Relaxed structures: Fm-3m Pd(110) on F-43m LiZnP(110)

2 cells of Pd(110) on 1 of LiZnP(110), with [001] along [1-10]; the film is strained by +3.2% and +3.2% in the plane and −2.4% along its normal. The learned potential PET-MAD placed the film on the substrate, for up to three pairs of terminations. DFT then relaxed up to 6 Å on each side of the interface, with the rest of the substrate held and the rest of the film rigid, and the same atoms of each slab alone.

The interface (11 Li, 11 P, 18 Pd and 11 Zn atoms), relaxed in r2SCAN+rVV10:
51
Lattice="4.023 0 0 0 5.6894 0 0 0 46.08" pbc="T T F"
Li 0.002 5.625 6.784
P 2.013 1.413 6.975
Zn 0 2.505 7.417
Zn 2.013 0.046 8.97
P 0.001 4.304 8.97
Li 2.012 2.892 9.072
P 2.012 1.417 11.027
Zn 0 2.832 11.02
Li 0.002 5.682 11.01
Zn 2.011 0 13.015
Li 2.011 2.845 13.015
P 0 4.267 13.015
Li 0 0 15.027
P 2.011 1.422 15.027
Zn 0 2.845 15.027
Zn 2.011 0 17.038
Li 2.011 2.845 17.038
P 0 4.267 17.038
Li 0 0 19.05
P 2.011 1.422 19.05
Zn 0 2.845 19.05
Zn 2.011 0 21.061
Li 2.011 2.845 21.061
P 0 4.267 21.061
P 2.012 1.426 23.059
Zn 0 2.844 23.073
Li 0 5.688 23.06
Zn 2.011 5.643 25.015
Li 2.012 2.841 25.073
P 0 4.267 25.083
P 2.012 1.356 27.01
Zn 0 2.696 27.028
Li 0.001 5.393 27.354
Pd 2.011 3.055 28.641
Pd 2.012 0.114 28.886
Pd 0 1.57 30.025
Pd 4.023 4.369 30.04
Pd 2.011 2.961 31.382
Pd 2.011 0.101 31.47
Pd 4.022 1.539 32.739
Pd 4.022 4.364 32.749
Pd 2.011 0.098 34.099
Pd 2.011 2.943 34.099
Pd 0.001 1.52 35.412
Pd 0.001 4.365 35.412
Pd 2.012 0.099 36.735
Pd 2.012 2.944 36.735
Pd 0.002 1.519 38.139
Pd 0.002 4.364 38.139
Pd 2.014 0.095 39.33
Pd 2.014 2.94 39.33

The slab of F-43m LiZnP(110) alone (11 Li, 11 P and 11 Zn atoms), relaxed in r2SCAN+rVV10:
33
Lattice="4.023 0 0 0 5.6894 0 0 0 33.6" pbc="T T F"
Li 0.002 5.625 6.544
P 2.013 1.413 6.735
Zn 0 2.505 7.177
Zn 2.013 0.046 8.731
P 0.001 4.304 8.73
Li 2.012 2.892 8.833
P 2.012 1.417 10.787
Zn 0 2.832 10.78
Li 0.002 5.682 10.771
Zn 2.011 0 12.776
Li 2.011 2.845 12.776
P 0 4.267 12.776
Li 0 0 14.787
P 2.011 1.422 14.787
Zn 0 2.845 14.787
Zn 2.011 0 16.799
Li 2.011 2.845 16.799
P 0 4.267 16.799
Li 0 0 18.81
P 2.011 1.422 18.81
Zn 0 2.845 18.81
Zn 2.011 0 20.822
Li 2.011 2.845 20.822
P 0 4.267 20.822
P 2.011 1.418 22.819
Zn 4.022 2.832 22.819
Li 0 5.676 22.836
Li 2.011 2.875 24.788
Zn 2.011 0.039 24.891
P 4.022 4.298 24.871
Zn 4.022 2.494 26.421
P 2.011 1.409 26.89
Li 0 5.597 27.096

The strained slab of Fm-3m Pd(110) alone (18 Pd atoms), relaxed in r2SCAN+rVV10:
18
Lattice="4.023 0 0 0 5.6894 0 0 0 24" pbc="T T F"
Pd 2.008 0.084 6.786
Pd 2.008 2.928 6.786
Pd 4.021 1.509 7.941
Pd 4.021 4.354 7.94
Pd 2.011 0.094 9.363
Pd 2.01 2.939 9.363
Pd 0 1.523 10.671
Pd 0 4.368 10.671
Pd 2.011 0.105 12.008
Pd 2.011 2.95 12.008
Pd 0.001 1.528 13.321
Pd 0.001 4.372 13.321
Pd 2.013 0.106 14.644
Pd 2.013 2.951 14.644
Pd 0.002 1.526 16.048
Pd 0.002 4.371 16.048
Pd 2.014 0.102 17.239
Pd 2.014 2.947 17.239
